Relaxed structures from a DFT study of interstitial H in amorphous In-Zn oxide (In:Zn = 1:3)

They can include metastable forms and reference structures, such as a clean host or a free molecule. Learned potentials proposed many of the starting structures, and made any amorphous part.

A periodic cell (HIn18O81Zn54, net moment 1 μB), relaxed in r2SCAN:
154
Lattice="12.3486 0 0 0 12.3486 0 0 0 12.3486" pbc="T T T"
Zn 2.695 0.562 0.023
O 7.31 10.876 0.138
O 3.483 5.159 0.207
O 6.049 6.854 0.178
In 12.328 11.587 0.157
In 5.802 1.834 0.306
In 7.101 8.717 0.325
In 11.63 2.293 0.432
O 7.898 1.389 0.536
O 1.035 7.402 0.48
O 11.485 9.802 0.538
O 4.557 0.044 0.572
O 3.127 2.494 0.624
O 0.887 0.941 0.973
O 8.992 7.951 1.049
Zn 12.341 5.868 1.218
Zn 4.485 6.466 1.241
O 0.455 3.98 1.347
Zn 4.031 3.905 1.638
O 8.04 5.119 1.587
O 3.429 8.111 1.592
Zn 9.985 9.581 1.631
Zn 9.708 4.07 1.747
O 9.155 11.466 2.02
O 5.719 2.889 2.132
Zn 1.48 8.246 2.132
Zn 7.145 11.193 2.113
Zn 9.051 1.131 2.152
O 10.539 2.354 2.269
In 1.656 2.485 2.392
O 6.636 9.206 2.408
Zn 4.032 12.061 2.4
Zn 8.948 6.67 2.593
Zn 6.632 4.486 2.701
O 0.168 6.799 3.082
In 4.758 8.644 3.091
O 5.046 5.936 3.166
O 5.909 12.219 3.175
O 2.659 0.795 3.333
O 10.176 5.189 3.296
O 0.967 9.587 3.346
O 3.214 3.646 3.382
Zn 6.567 1.671 3.494
O 10.086 9.273 3.547
O 3.828 10.47 3.51
O 11.753 12.234 3.467
H 8.182 10.905 3.827
Zn 1.181 11.665 3.779
O 8.401 1.593 3.925
Zn 10.171 11.273 3.891
Zn 11.344 1.695 3.964
Zn 8.028 9.202 3.964
In 12.188 4.995 4.121
O 0.498 2.971 4.198
O 8.096 7.324 4.261
In 11.793 8.365 4.401
Zn 3.758 2.082 4.458
O 7.309 4.596 4.538
Zn 6.412 6.408 4.517
Zn 3.584 5.194 4.563
Zn 5.249 11.132 4.707
Zn 2.443 9.43 4.782
O 3.933 8.09 4.917
Zn 9.223 4.527 4.971
O 5.609 2.084 5.147
O 1.707 5.253 5.297
O 6.632 9.873 5.324
O 1.762 11.16 5.578
Zn 8.785 1.467 5.791
O 10.784 1.581 5.842
O 9.691 11.219 5.785
Zn 1.518 3.327 5.911
O 10.972 4.754 5.9
O 0.977 8.497 5.892
O 10.459 7.79 6.036
O 2.947 2.054 6.249
In 6.506 3.677 6.234
Zn 5.322 8.652 6.199
O 4.525 4.566 6.276
O 6.349 6.956 6.365
Zn 8.321 7.527 6.42
Zn 5.68 0.741 6.519
Zn 1.561 6.786 6.494
Zn 7.859 10.868 6.547
O 4.564 11.54 6.516
Zn 2.753 0.123 6.581
O 8.623 3.323 6.669
Zn 10.221 9.514 6.834
O 7.589 0.42 6.992
Zn 0.915 10.231 7.044
Zn 10.943 12.315 6.952
In 11.126 3.109 7.273
Zn 10.718 6.212 7.312
O 8.406 9.285 7.6
Zn 3.869 3.102 7.653
In 4.984 6.114 7.707
O 0.895 3.299 7.828
O 11.482 10.623 7.764
O 8.785 6.297 7.885
O 2.91 6.412 7.926
O 0.188 6.422 7.985
O 4.728 8.711 8.021
O 5.239 1.675 8.162
Zn 5.013 10.592 8.25
O 1.722 12.293 8.189
O 6.456 4.265 8.261
O 11.129 1.294 8.48
Zn 1.6 5.046 8.636
O 1.543 9.325 8.713
In 8.509 4.282 8.756
Zn 3.075 8.153 8.843
O 10.599 4.386 8.856
Zn 0.08 8.028 8.913
In 7.129 0.861 9.06
In 0.753 1.46 9.254
O 6.633 11.129 9.261
Zn 7.673 6.955 9.388
O 3.622 3.869 9.457
Zn 8.193 9.933 9.472
Zn 4.123 1.013 9.593
O 5.756 6.369 9.635
O 8.569 2.22 9.744
Zn 11.043 10.582 9.722
O 3.997 11.336 9.764
In 1.963 11.009 9.901
Zn 5.459 4.287 10.023
Zn 10.151 0.93 10.097
O 9.308 11.452 10.128
O 11.209 8.689 10.151
O 0.09 11.817 10.392
O 2.516 1.395 10.534
O 1.227 5.19 10.569
O 8.459 5.542 10.634
O 5.814 0.987 10.737
In 11.428 4.647 10.739
O 8.046 8.39 10.687
O 3.116 7.929 10.797
O 0.191 2.777 10.879
Zn 5.049 7.593 10.886
In 2.365 3.483 11.254
In 5.578 11.269 11.255
Zn 9.416 7.136 11.534
Zn 8.372 2.852 11.615
O 6.419 3.641 11.584
Zn 2.242 6.452 11.646
O 5.165 9.331 11.836
Zn 11.943 8.227 11.857
O 10.583 0.579 12.04
O 11.108 6.314 11.997
O 10.076 3.639 12.149
O 2.098 10.865 12.089
Zn 7.226 5.354 12.159
Zn 8.874 11.961 12.153
Zn 3.22 9.289 12.312

A periodic cell (HIn18O81Zn54, net moment 1 μB), relaxed in HSE06:
154
Lattice="12.3486 0 0 0 12.3486 0 0 0 12.3486" pbc="T T T"
Zn 2.692 0.553 0.009
In 12.334 11.567 0.149
O 3.491 5.16 0.221
O 6.061 6.862 0.198
O 7.409 10.862 0.179
In 5.791 1.841 0.283
In 7.148 8.697 0.326
In 11.628 2.253 0.419
O 7.89 1.364 0.499
O 1.028 7.392 0.475
O 11.436 9.793 0.475
O 4.585 0.035 0.569
O 3.103 2.484 0.617
O 0.879 0.919 0.958
O 8.977 7.805 1.058
Zn 12.346 5.843 1.19
O 0.422 3.95 1.346
Zn 4.487 6.464 1.262
Zn 4.006 3.891 1.637
O 8.026 5.03 1.577
O 3.428 8.115 1.593
Zn 9.745 4.053 1.717
Zn 10.217 9.141 1.668
Zn 6.886 11.22 2.02
Zn 8.941 1.285 2.135
O 5.702 2.891 2.094
Zn 1.489 8.198 2.149
O 10.537 2.308 2.257
In 1.635 2.481 2.382
O 6.641 9.24 2.386
Zn 3.991 12.102 2.397
Zn 8.884 6.54 2.63
Zn 6.596 4.487 2.716
O 8.675 11.674 2.878
O 0.12 6.776 3.081
In 4.754 8.683 3.064
O 5.041 5.915 3.166
O 5.831 12.281 3.21
O 2.63 0.809 3.33
O 10.171 5.116 3.303
O 3.189 3.631 3.378
O 0.939 9.537 3.363
O 11.818 12.233 3.414
Zn 6.468 1.735 3.525
O 10.078 9.276 3.538
O 3.803 10.483 3.475
H 8.323 12.206 3.621
Zn 1.234 11.651 3.776
Zn 8.021 9.17 3.9
O 8.311 1.717 3.955
Zn 11.355 1.673 3.96
Zn 10.387 11.179 3.966
In 12.174 4.971 4.125
O 0.49 2.964 4.191
O 8.1 7.288 4.261
In 11.814 8.316 4.441
Zn 3.712 2.085 4.478
O 7.284 4.6 4.545
Zn 6.393 6.409 4.532
Zn 3.576 5.171 4.557
Zn 5.207 11.131 4.705
Zn 2.447 9.407 4.794
O 3.998 8.143 4.902
Zn 9.209 4.473 4.97
O 5.561 2.117 5.194
O 6.701 9.937 5.223
O 1.694 5.249 5.283
O 1.783 11.148 5.58
Zn 8.767 1.511 5.811
O 10.761 1.579 5.833
O 9.705 11.192 5.779
Zn 1.51 3.329 5.912
O 10.973 4.731 5.903
O 0.998 8.478 5.911
O 10.478 7.789 6.033
In 6.489 3.706 6.238
Zn 5.404 8.701 6.173
O 2.928 2.049 6.27
O 4.519 4.596 6.291
O 6.359 6.976 6.371
Zn 8.337 7.505 6.417
Zn 5.682 0.756 6.538
Zn 1.566 6.755 6.511
Zn 7.877 10.871 6.517
O 4.586 11.541 6.524
Zn 2.764 0.112 6.594
O 8.603 3.343 6.673
Zn 10.215 9.508 6.853
O 7.592 0.416 6.991
Zn 0.938 10.225 7.05
Zn 10.932 12.305 6.951
In 11.143 3.1 7.271
Zn 10.729 6.189 7.307
Zn 3.887 3.106 7.649
O 8.394 9.28 7.582
In 4.98 6.161 7.694
O 11.503 10.611 7.749
O 0.893 3.294 7.832
O 8.804 6.293 7.897
O 2.918 6.425 7.942
O 0.193 6.402 7.994
O 4.752 8.718 7.987
O 5.252 1.677 8.188
O 1.74 12.289 8.205
O 6.467 4.279 8.255
Zn 5.013 10.591 8.265
O 11.167 1.288 8.459
In 8.513 4.277 8.736
Zn 1.624 5.042 8.658
O 1.581 9.336 8.722
O 10.593 4.347 8.862
Zn 0.12 8.04 8.869
Zn 3.112 8.168 8.85
In 7.139 0.846 9.05
In 0.782 1.469 9.232
O 6.641 11.118 9.284
Zn 7.661 6.931 9.391
O 3.607 3.861 9.46
Zn 8.194 9.906 9.453
Zn 4.145 0.991 9.61
O 5.744 6.38 9.622
O 8.578 2.194 9.729
Zn 11.067 10.581 9.703
O 4.004 11.319 9.79
In 1.967 11.018 9.907
Zn 5.452 4.297 9.992
Zn 10.191 0.944 10.072
O 11.24 8.688 10.107
O 9.313 11.468 10.055
O 0.094 11.814 10.401
O 2.527 1.389 10.527
O 1.236 5.161 10.59
O 8.423 5.5 10.634
O 5.851 0.952 10.745
In 11.45 4.606 10.724
O 8.067 8.372 10.696
O 3.148 7.926 10.809
O 0.187 2.743 10.871
Zn 5.071 7.586 10.916
In 2.374 3.467 11.248
In 5.603 11.256 11.251
Zn 9.406 7.043 11.513
Zn 8.36 2.873 11.575
O 6.405 3.62 11.559
Zn 2.261 6.443 11.651
Zn 11.977 8.199 11.787
O 5.217 9.345 11.87
O 11.126 6.287 11.951
Zn 8.825 12.013 11.976
O 10.567 0.525 12.067
O 10.088 3.604 12.132
O 2.095 10.854 12.085
Zn 7.186 5.328 12.171
Zn 3.245 9.289 12.306

A periodic cell (HIn18O81Zn54, charge -1), relaxed in r2SCAN:
154
Lattice="12.3486 0 0 0 12.3486 0 0 0 12.3486" pbc="T T T"
Zn 2.74 0.576 0.031
Zn 3.264 9.305 -0.001
O 6.12 6.877 0.097
O 7.332 10.912 0.095
O 3.526 5.183 0.211
In 0.019 11.613 0.218
In 5.788 1.859 0.329
In 7.142 8.75 0.254
In 11.651 2.303 0.444
O 1.063 7.407 0.521
O 11.427 9.864 0.509
O 4.58 0.033 0.599
O 7.893 1.401 0.574
O 3.224 2.52 0.619
O 0.95 0.988 0.951
O 9.034 7.963 0.953
Zn 12.345 5.866 1.244
Zn 4.583 6.505 1.188
O 0.502 3.978 1.327
O 8.078 5.14 1.592
O 3.496 8.115 1.6
Zn 9.924 9.616 1.616
Zn 4.046 3.971 1.689
Zn 9.72 4.073 1.763
Zn 7.111 11.192 2.091
O 9.099 11.468 2.123
Zn 9.059 1.12 2.194
O 5.718 2.892 2.171
Zn 1.575 8.193 2.195
O 10.551 2.357 2.278
O 6.675 9.225 2.295
In 1.708 2.522 2.407
Zn 4.021 12.024 2.435
Zn 8.962 6.726 2.553
Zn 6.655 4.499 2.688
O 5.186 6.001 3.069
O 0.213 6.782 3.097
In 4.806 8.583 3.172
O 5.877 12.156 3.228
O 10.209 5.225 3.281
O 0.907 9.563 3.317
O 11.863 12.27 3.327
O 2.725 0.861 3.355
O 3.212 3.8 3.433
Zn 6.548 1.619 3.505
O 10.061 9.271 3.516
O 3.697 10.388 3.503
Zn 10.32 11.239 3.806
Zn 1.243 11.657 3.792
O 8.385 1.655 3.932
Zn 11.395 1.682 3.959
Zn 7.877 9.198 3.974
O 0.527 2.979 4.194
In 12.191 4.995 4.15
O 8.135 7.313 4.266
In 11.741 8.355 4.367
Zn 3.789 2.222 4.484
O 7.33 4.59 4.536
Zn 6.45 6.407 4.534
Zn 3.493 5.498 4.582
H 7.816 10.796 4.567
Zn 2.349 9.338 4.735
Zn 5.167 11.027 4.716
O 3.582 7.637 4.794
O 5.947 9.251 4.871
Zn 9.225 4.593 4.955
O 5.63 2.088 5.165
O 1.626 5.254 5.382
O 1.773 11.127 5.594
O 10.046 11.226 5.736
Zn 8.839 1.548 5.775
O 10.832 1.613 5.837
Zn 1.549 3.338 5.925
O 10.95 4.774 5.909
O 0.902 8.523 5.912
O 10.442 7.788 6.022
In 6.51 3.696 6.231
Zn 4.907 8.34 6.178
Zn 8.111 10.974 6.201
O 2.944 2.033 6.261
O 4.49 4.515 6.282
O 6.272 6.855 6.405
Zn 8.249 7.573 6.4
Zn 5.767 0.701 6.482
Zn 1.517 6.827 6.521
O 4.6 11.544 6.504
Zn 2.772 0.104 6.579
O 8.631 3.351 6.698
Zn 10.281 9.509 6.819
O 7.686 0.407 6.948
Zn 11.04 12.317 7.007
Zn 0.896 10.235 7.078
In 11.134 3.128 7.276
Zn 10.692 6.247 7.297
O 8.347 9.415 7.389
Zn 3.895 3.054 7.657
O 0.898 3.304 7.848
In 4.938 5.972 7.766
O 8.76 6.34 7.86
O 11.48 10.553 7.894
O 2.87 6.387 7.952
O 0.139 6.47 8.029
O 4.593 8.731 7.99
O 5.287 1.63 8.133
Zn 5.013 10.576 8.216
O 1.695 12.28 8.18
O 6.465 4.231 8.287
O 11.156 1.299 8.485
Zn 1.519 5.066 8.63
In 8.523 4.305 8.758
O 1.505 9.312 8.772
O 10.611 4.395 8.866
Zn 3.017 8.11 8.896
In 7.168 0.851 9.038
Zn 0.003 8.077 8.965
O 6.607 11.151 9.235
In 0.774 1.467 9.27
Zn 8.175 9.983 9.317
Zn 7.641 6.961 9.371
O 3.696 3.829 9.473
Zn 4.16 1.027 9.588
O 5.748 6.357 9.638
O 8.586 2.221 9.748
O 3.998 11.354 9.745
Zn 11.016 10.557 9.831
In 1.97 11.015 9.92
Zn 10.17 0.928 10.1
Zn 5.508 4.253 10.076
O 9.287 11.478 10.094
O 11.104 8.622 10.256
O 0.097 11.804 10.438
O 2.543 1.4 10.534
O 1.255 5.186 10.578
O 8.523 5.601 10.599
O 8.046 8.46 10.567
O 5.835 1.021 10.743
In 11.432 4.655 10.758
O 3.118 7.928 10.837
O 0.206 2.783 10.883
Zn 5.052 7.609 10.865
In 5.591 11.296 11.237
In 2.408 3.494 11.259
Zn 9.529 7.278 11.376
Zn 8.388 2.824 11.633
O 6.483 3.667 11.626
Zn 2.251 6.448 11.684
O 5.184 9.351 11.784
O 11.135 6.309 12.02
Zn 11.966 8.247 11.957
O 10.595 0.587 12.051
Zn 7.34 5.395 12.146
O 2.124 10.87 12.113
O 10.086 3.636 12.155
Zn 8.882 11.999 12.176

A periodic cell (HIn18O81Zn54, charge -1), relaxed in HSE06:
154
Lattice="12.3486 0 0 0 12.3486 0 0 0 12.3486" pbc="T T T"
Zn 2.724 0.592 0.038
O 6.127 6.883 0.1
O 7.329 10.907 0.086
O 3.549 5.186 0.219
In 0.023 11.604 0.175
In 5.846 1.838 0.326
In 7.143 8.752 0.251
In 11.648 2.284 0.446
O 1.06 7.388 0.525
O 11.451 9.865 0.523
O 4.58 0.07 0.591
O 7.919 1.391 0.563
O 3.124 2.542 0.64
O 0.919 0.956 0.967
O 9.026 7.964 0.96
Zn 12.336 5.859 1.243
Zn 4.59 6.513 1.204
O 0.46 3.968 1.347
O 8.079 5.122 1.592
O 3.499 8.127 1.598
Zn 9.944 9.606 1.626
Zn 4.042 3.944 1.676
Zn 9.728 4.056 1.768
O 5.719 2.881 2.144
Zn 7.116 11.187 2.083
O 9.101 11.455 2.119
Zn 9.07 1.102 2.199
Zn 1.571 8.18 2.191
O 10.555 2.338 2.275
O 6.662 9.225 2.283
In 1.689 2.531 2.404
Zn 4.032 12.06 2.437
Zn 8.951 6.706 2.558
Zn 6.648 4.494 2.691
O 5.189 5.987 3.067
O 0.189 6.768 3.108
In 4.791 8.623 3.16
O 5.886 12.164 3.22
O 2.715 0.878 3.346
O 10.203 5.203 3.295
O 0.913 9.544 3.324
O 3.202 3.804 3.421
O 11.859 12.27 3.409
Zn 6.549 1.624 3.517
O 10.087 9.27 3.524
O 3.694 10.413 3.491
Zn 10.312 11.23 3.825
Zn 1.252 11.661 3.803
O 8.386 1.655 3.93
Zn 11.396 1.691 3.977
Zn 7.865 9.194 3.961
O 0.524 2.991 4.193
In 12.179 4.99 4.157
O 8.136 7.319 4.272
In 11.752 8.347 4.367
Zn 3.776 2.238 4.481
O 7.32 4.599 4.534
Zn 6.451 6.417 4.53
Zn 3.481 5.503 4.556
H 7.798 10.8 4.568
Zn 2.346 9.338 4.732
Zn 5.168 11.032 4.707
O 3.587 7.653 4.766
O 5.936 9.251 4.853
Zn 9.223 4.572 4.965
O 5.624 2.116 5.163
O 1.622 5.259 5.369
O 1.786 11.12 5.605
Zn 8.833 1.559 5.78
O 10.011 11.255 5.753
O 10.823 1.642 5.861
Zn 1.548 3.346 5.923
O 10.959 4.766 5.92
O 0.904 8.509 5.908
O 10.457 7.804 6.02
In 6.503 3.722 6.223
Zn 4.907 8.335 6.164
Zn 8.091 10.992 6.222
O 2.941 2.041 6.257
O 4.492 4.52 6.296
O 6.258 6.85 6.407
Zn 8.241 7.577 6.411
Zn 5.752 0.741 6.491
Zn 1.512 6.814 6.528
O 4.617 11.564 6.493
Zn 2.774 0.108 6.582
O 8.608 3.372 6.682
Zn 10.262 9.531 6.802
O 7.666 0.429 6.955
Zn 11.048 12.328 7.004
Zn 0.905 10.203 7.068
In 11.156 3.135 7.296
Zn 10.697 6.259 7.275
O 8.34 9.416 7.39
Zn 3.897 3.059 7.659
In 4.934 5.971 7.766
O 0.902 3.309 7.851
O 8.766 6.336 7.859
O 11.496 10.554 7.866
O 2.877 6.39 7.953
O 0.137 6.466 8.035
O 4.59 8.752 7.969
O 5.273 1.638 8.153
Zn 5.018 10.591 8.211
O 1.731 12.313 8.203
O 6.474 4.232 8.282
O 11.18 1.302 8.489
Zn 1.52 5.073 8.646
In 8.526 4.307 8.739
O 1.524 9.32 8.777
O 10.602 4.366 8.888
Zn 3.038 8.117 8.896
In 7.145 0.862 9.032
Zn 0.03 8.076 8.969
O 6.613 11.166 9.238
In 0.779 1.47 9.281
Zn 8.171 9.984 9.328
Zn 7.637 6.946 9.377
O 3.691 3.824 9.487
Zn 4.156 1.017 9.61
O 5.739 6.356 9.625
O 8.578 2.204 9.729
Zn 11.039 10.548 9.804
O 4.007 11.35 9.754
In 1.982 11.025 9.907
Zn 10.164 0.914 10.082
Zn 5.511 4.247 10.067
O 9.311 11.454 10.095
O 11.132 8.624 10.253
O 0.111 11.8 10.417
O 2.539 1.411 10.544
O 1.251 5.175 10.592
O 8.51 5.585 10.596
O 8.043 8.449 10.57
O 5.846 1.011 10.747
In 11.432 4.636 10.768
O 3.129 7.912 10.835
O 0.206 2.779 10.891
Zn 5.061 7.598 10.877
In 5.595 11.296 11.235
In 2.398 3.492 11.254
Zn 9.515 7.257 11.386
Zn 8.404 2.818 11.61
O 6.49 3.65 11.62
Zn 2.263 6.436 11.696
O 5.194 9.358 11.777
O 10.607 0.579 12.034
O 11.131 6.298 12.006
Zn 11.963 8.243 11.963
O 2.128 10.87 12.087
O 10.095 3.622 12.155
Zn 7.328 5.384 12.151
Zn 8.893 11.984 12.165
Zn 3.272 9.303 12.327

A periodic cell (HIn18O81Zn54, charge +1), relaxed in r2SCAN:
154
Lattice="12.3486 0 0 0 12.3486 0 0 0 12.3486" pbc="T T T"
Zn 3.228 9.357 0.105
O 7.364 10.863 0.13
In 12.33 11.571 0.142
In 5.916 1.801 0.218
O 3.529 5.089 0.184
O 6.029 6.818 0.292
In 7.116 8.686 0.341
In 11.657 2.247 0.409
O 4.611 0.133 0.476
O 7.987 1.409 0.469
O 0.936 7.406 0.458
O 11.382 9.841 0.546
O 3.035 2.488 0.667
O 0.89 0.923 0.988
O 8.985 7.905 1.075
Zn 12.281 5.87 1.164
Zn 4.483 6.292 1.364
O 0.344 4.005 1.453
O 3.327 7.878 1.514
Zn 4.166 3.777 1.602
O 8.104 4.946 1.604
Zn 9.906 4.075 1.695
Zn 9.906 9.611 1.662
Zn 9.045 1.072 2.136
O 5.783 2.75 2.112
Zn 7.058 11.137 2.09
O 10.539 2.28 2.247
Zn 1.445 8.097 2.166
O 3.522 10.371 2.223
O 8.979 11.446 2.322
Zn 3.978 12.249 2.287
In 1.662 2.532 2.392
O 6.654 9.186 2.434
H 2.608 10.181 2.523
Zn 8.933 6.57 2.553
Zn 7.348 3.694 2.846
In 4.698 8.626 2.884
O 0.133 6.812 3.096
O 5.72 11.978 3.234
O 3.279 3.686 3.349
O 10.204 5.147 3.302
O 1.11 9.574 3.34
O 2.679 0.831 3.38
O 4.759 6.404 3.405
O 11.772 12.247 3.422
Zn 6.352 1.395 3.541
O 10.071 9.275 3.574
O 8.183 1.911 3.751
Zn 1.174 11.777 3.828
Zn 11.376 1.71 3.939
Zn 10.231 11.258 3.908
Zn 8.074 9.081 3.957
In 12.198 4.977 4.105
O 0.54 2.962 4.225
O 8.168 7.184 4.258
Zn 6.429 6.342 4.373
In 11.755 8.339 4.422
Zn 3.732 2.16 4.51
O 7.307 4.596 4.551
Zn 3.549 5.207 4.574
O 4.212 9.198 4.806
Zn 5.227 10.959 4.8
Zn 2.323 9.418 4.937
Zn 9.223 4.705 5.045
O 5.586 2.074 5.178
O 1.684 5.278 5.306
O 6.869 9.941 5.264
O 1.789 11.221 5.57
Zn 8.72 1.638 5.653
O 10.695 1.641 5.774
O 9.739 11.21 5.759
O 10.994 4.811 5.921
O 0.931 8.492 5.921
Zn 1.512 3.364 5.965
O 10.454 7.772 6.069
In 6.473 3.709 6.245
Zn 5.576 8.726 6.204
O 2.94 2.087 6.293
O 4.503 4.594 6.276
O 6.334 6.951 6.267
Zn 8.33 7.505 6.43
O 4.594 11.565 6.542
Zn 2.812 0.161 6.603
Zn 5.72 0.748 6.57
Zn 1.459 6.758 6.565
Zn 7.954 10.914 6.558
O 8.606 3.393 6.671
Zn 10.257 9.509 6.849
Zn 10.86 0.019 6.918
O 7.659 0.477 6.928
Zn 0.926 10.419 7.126
In 11.11 3.139 7.255
Zn 10.713 6.221 7.403
O 8.434 9.282 7.592
Zn 3.907 3.125 7.675
In 4.993 6.184 7.693
O 11.465 10.683 7.757
O 0.885 3.333 7.855
O 8.758 6.322 7.936
O 2.907 6.448 7.909
O 4.734 8.667 7.935
O 0.18 6.441 8.086
O 5.307 1.732 8.175
O 6.431 4.366 8.249
Zn 4.998 10.544 8.245
O 1.718 12.256 8.163
O 11.162 1.325 8.429
Zn 1.685 5.061 8.695
O 1.58 9.355 8.684
In 8.487 4.293 8.76
O 10.586 4.417 8.845
Zn 0.096 8.1 8.933
Zn 3.099 8.161 8.877
In 7.282 0.765 9.041
In 0.798 1.474 9.22
O 6.641 11.054 9.205
O 3.6 3.935 9.438
Zn 7.613 6.93 9.439
Zn 8.21 9.883 9.457
Zn 4.229 1.004 9.594
O 8.613 2.256 9.719
O 5.694 6.416 9.674
Zn 11.018 10.679 9.694
O 4.017 11.328 9.756
In 1.977 11.007 9.917
Zn 5.446 4.352 10.017
O 9.23 11.574 10.001
Zn 10.221 1.01 10.083
O 11.211 8.8 10.135
O 0.099 11.87 10.371
O 2.593 1.421 10.487
O 1.264 5.207 10.622
O 5.952 0.908 10.675
In 11.491 4.648 10.695
O 8.371 5.491 10.685
O 8.048 8.375 10.712
O 3.096 7.984 10.831
O 0.236 2.764 10.871
Zn 4.989 7.553 11.018
In 2.411 3.495 11.25
In 5.607 11.221 11.225
Zn 8.423 2.932 11.573
O 6.393 3.626 11.556
Zn 9.357 7.057 11.553
Zn 2.264 6.494 11.72
O 11.075 6.314 11.933
Zn 11.856 8.265 11.851
O 5.175 9.325 11.931
O 10.581 0.544 12.018
Zn 8.831 12.018 12.028
O 10.159 3.631 12.108
O 2.076 10.902 12.06
Zn 2.687 0.578 12.322
Zn 7.166 5.295 12.266

A periodic cell (HIn18O81Zn54, charge +1), relaxed in HSE06:
154
Lattice="12.3486 0 0 0 12.3486 0 0 0 12.3486" pbc="T T T"
Zn 3.235 9.345 0.071
O 7.356 10.86 0.129
In 12.334 11.566 0.116
In 5.934 1.796 0.221
O 3.541 5.088 0.2
O 6.042 6.825 0.283
In 7.117 8.691 0.333
In 11.653 2.228 0.401
O 4.605 0.154 0.477
O 7.989 1.394 0.462
O 0.942 7.381 0.467
O 11.399 9.846 0.554
O 2.989 2.5 0.661
O 0.872 0.902 0.992
O 8.975 7.907 1.077
Zn 12.282 5.856 1.169
O 0.33 3.983 1.432
Zn 4.485 6.32 1.352
O 3.336 7.907 1.512
Zn 4.147 3.759 1.595
O 8.116 4.932 1.599
Zn 9.916 4.054 1.698
Zn 9.922 9.599 1.669
Zn 9.046 1.064 2.134
O 5.775 2.742 2.101
Zn 7.058 11.131 2.088
O 10.544 2.261 2.241
Zn 1.449 8.08 2.17
O 3.514 10.383 2.263
O 8.978 11.438 2.328
Zn 3.988 12.252 2.292
In 1.645 2.543 2.385
O 6.64 9.184 2.424
H 2.599 10.182 2.532
Zn 8.924 6.555 2.559
Zn 7.335 3.695 2.838
In 4.693 8.64 2.882
O 0.125 6.801 3.116
O 5.727 11.985 3.24
O 3.263 3.695 3.34
O 10.207 5.131 3.309
O 1.105 9.555 3.342
O 2.675 0.853 3.364
O 4.758 6.424 3.397
Zn 6.353 1.402 3.548
O 11.774 12.259 3.499
O 10.089 9.274 3.582
O 8.183 1.916 3.746
Zn 1.188 11.809 3.841
Zn 8.072 9.08 3.947
Zn 10.231 11.252 3.915
Zn 11.37 1.727 3.954
In 12.187 4.986 4.131
O 0.534 2.984 4.214
O 8.162 7.192 4.258
Zn 6.423 6.351 4.382
In 11.771 8.344 4.423
Zn 3.721 2.178 4.503
O 7.295 4.604 4.536
Zn 3.542 5.217 4.558
O 4.215 9.188 4.801
Zn 5.232 10.947 4.799
Zn 2.324 9.432 4.927
Zn 9.222 4.681 5.041
O 5.581 2.099 5.173
O 1.682 5.286 5.305
O 6.872 9.936 5.266
O 1.799 11.225 5.575
Zn 8.714 1.645 5.662
O 10.686 1.669 5.795
O 9.724 11.231 5.767
O 10.995 4.8 5.933
O 0.941 8.494 5.918
Zn 1.513 3.371 5.96
O 10.469 7.789 6.063
In 6.468 3.734 6.227
Zn 5.568 8.723 6.207
O 2.941 2.094 6.287
O 4.506 4.603 6.274
O 6.323 6.948 6.278
Zn 8.327 7.515 6.44
O 4.605 11.577 6.535
Zn 2.814 0.166 6.611
Zn 5.704 0.774 6.559
Zn 1.466 6.762 6.569
Zn 7.945 10.925 6.558
O 8.578 3.411 6.653
Zn 10.241 9.527 6.841
Zn 10.867 0.025 6.915
O 7.636 0.492 6.931
Zn 0.936 10.407 7.122
In 11.128 3.141 7.275
Zn 10.72 6.231 7.383
O 8.428 9.29 7.594
Zn 3.912 3.132 7.673
In 4.992 6.175 7.692
O 11.477 10.68 7.741
O 0.884 3.327 7.851
O 8.765 6.314 7.93
O 2.918 6.449 7.911
O 4.75 8.693 7.945
O 0.183 6.439 8.082
O 5.285 1.721 8.185
O 6.434 4.347 8.24
O 1.733 12.271 8.178
Zn 5.006 10.57 8.251
O 11.173 1.324 8.433
In 8.487 4.295 8.742
Zn 1.676 5.067 8.702
O 1.605 9.363 8.689
O 10.576 4.392 8.861
Zn 0.133 8.098 8.935
Zn 3.123 8.166 8.875
In 7.22 0.811 9.023
In 0.791 1.468 9.231
O 6.649 11.094 9.214
Zn 7.62 6.922 9.441
O 3.599 3.924 9.45
Zn 8.204 9.895 9.462
Zn 4.21 0.998 9.614
O 8.592 2.24 9.699
O 5.697 6.408 9.653
Zn 11.048 10.653 9.684
O 4.02 11.329 9.771
In 1.986 11.015 9.911
Zn 5.45 4.346 10.014
O 9.272 11.525 10.025
Zn 10.198 0.981 10.061
O 11.251 8.783 10.142
O 0.115 11.862 10.365
O 2.574 1.429 10.492
O 1.254 5.19 10.627
O 5.938 0.915 10.684
In 11.481 4.631 10.706
O 8.369 5.483 10.677
O 8.043 8.371 10.71
O 3.113 7.957 10.828
O 0.23 2.759 10.87
Zn 5.008 7.549 11.009
In 2.396 3.491 11.246
In 5.61 11.233 11.23
Zn 8.428 2.914 11.557
O 6.398 3.616 11.559
Zn 9.352 7.045 11.559
Zn 2.268 6.477 11.722
O 11.072 6.298 11.936
Zn 11.862 8.257 11.87
O 5.187 9.333 11.909
O 10.59 0.536 12.007
O 2.079 10.893 12.044
Zn 8.837 12 12.015
O 10.161 3.612 12.104
Zn 2.673 0.584 12.322
Zn 7.167 5.288 12.266
